Relaxed structures: MoTeSe on HfNCl

In the stack, the two sheets are strained by up to about 3% to share a cell.

The stack (Cl24Hf24Mo13N24Se13Te13), relaxed in r2SCAN+rVV10:
111
Lattice="12.3451 0 0 -6.1725 10.6911 0 0 0 27.1339" pbc="T T F"
Cl 4.115 0 6.999
Cl 10.288 0 6.999
Cl 1.029 1.781 6.999
Cl 7.201 1.782 6.999
Cl -2.058 3.564 6.999
Cl 4.115 3.564 6.999
Cl 1.029 5.346 6.999
Cl 7.202 5.346 6.999
Cl -2.058 7.127 6.999
Cl 4.115 7.127 6.999
Cl -5.144 8.91 6.999
Cl 1.029 8.91 6.999
Hf 0 0 8.802
Hf 6.172 0 8.802
Hf 3.086 1.782 8.802
Hf 9.259 1.782 8.802
Hf 0 3.564 8.802
Hf 6.173 3.564 8.802
Hf -3.086 5.346 8.802
Hf 3.086 5.346 8.802
Hf 0 7.127 8.802
Hf 6.173 7.128 8.802
Hf -3.086 8.909 8.802
Hf 3.086 8.909 8.802
N 2.058 0 9.25
N 8.23 0 9.25
N -1.029 1.782 9.25
N 5.144 1.782 9.25
N 2.058 3.564 9.25
N 8.23 3.564 9.25
N -1.029 5.346 9.25
N 5.144 5.346 9.25
N -4.115 7.127 9.25
N 2.057 7.128 9.25
N -1.029 8.909 9.25
N 5.144 8.909 9.25
N 0 0 10.961
N 6.172 -0.001 10.96
N 3.086 1.782 10.962
N 9.259 1.781 10.962
N 0 3.564 10.962
N 6.172 3.563 10.961
N -3.085 5.346 10.96
N 3.086 5.347 10.96
N 0 7.128 10.962
N 6.173 7.128 10.962
N -3.086 8.909 10.962
N 3.086 8.91 10.962
Hf 2.058 0 11.411
Hf 8.23 0 11.411
Hf -1.029 1.782 11.412
Hf 5.144 1.781 11.41
Hf 2.058 3.564 11.411
Hf 8.23 3.564 11.41
Hf -1.029 5.346 11.411
Hf 5.144 5.346 11.409
Hf -4.115 7.128 11.41
Hf 2.057 7.128 11.411
Hf -1.029 8.909 11.411
Hf 5.144 8.909 11.411
Cl 4.113 0 13.213
Cl 10.29 0 13.215
Cl 1.027 1.782 13.215
Cl 7.196 1.778 13.207
Cl 4.111 3.568 13.204
Cl 10.287 3.561 13.212
Cl 1.031 5.349 13.213
Cl 7.205 5.343 13.202
Cl -2.055 7.123 13.213
Cl 4.118 7.131 13.206
Cl -5.14 8.91 13.211
Cl 1.028 8.912 13.215
Se 2.21 0.716 16.671
Se 11.233 1.541 16.67
Se 7.91 2.366 16.678
Se 4.586 3.182 16.681
Se 1.261 4.005 16.673
Se -2.064 4.835 16.674
Se 6.955 5.656 16.684
Se 3.63 6.471 16.68
Se 0.309 7.297 16.67
Se -3.015 8.123 16.673
Se 6.003 8.943 16.675
Se 2.683 9.763 16.672
Se -0.637 10.586 16.672
Mo 0.31 0.17 18.28
Mo 9.333 0.992 18.28
Mo 6.009 1.814 18.283
Mo 2.684 2.636 18.282
Mo -0.64 3.46 18.28
Mo 8.383 4.283 18.283
Mo 5.057 5.104 18.285
Mo 1.733 5.926 18.282
Mo -1.589 6.751 18.281
Mo 7.432 7.574 18.283
Mo 4.107 8.394 18.282
Mo 0.785 9.216 18.281
Mo -2.538 10.039 18.281
Te 2.209 0.718 20.134
Te 11.231 1.541 20.133
Te 7.907 2.363 20.134
Te 4.583 3.185 20.135
Te 1.259 4.008 20.133
Te -2.064 4.83 20.134
Te 6.957 5.653 20.135
Te 3.633 6.475 20.134
Te 0.31 7.297 20.133
Te -3.014 8.12 20.133
Te 6.008 8.942 20.134
Te 2.684 9.765 20.133
Te -0.64 10.587 20.134
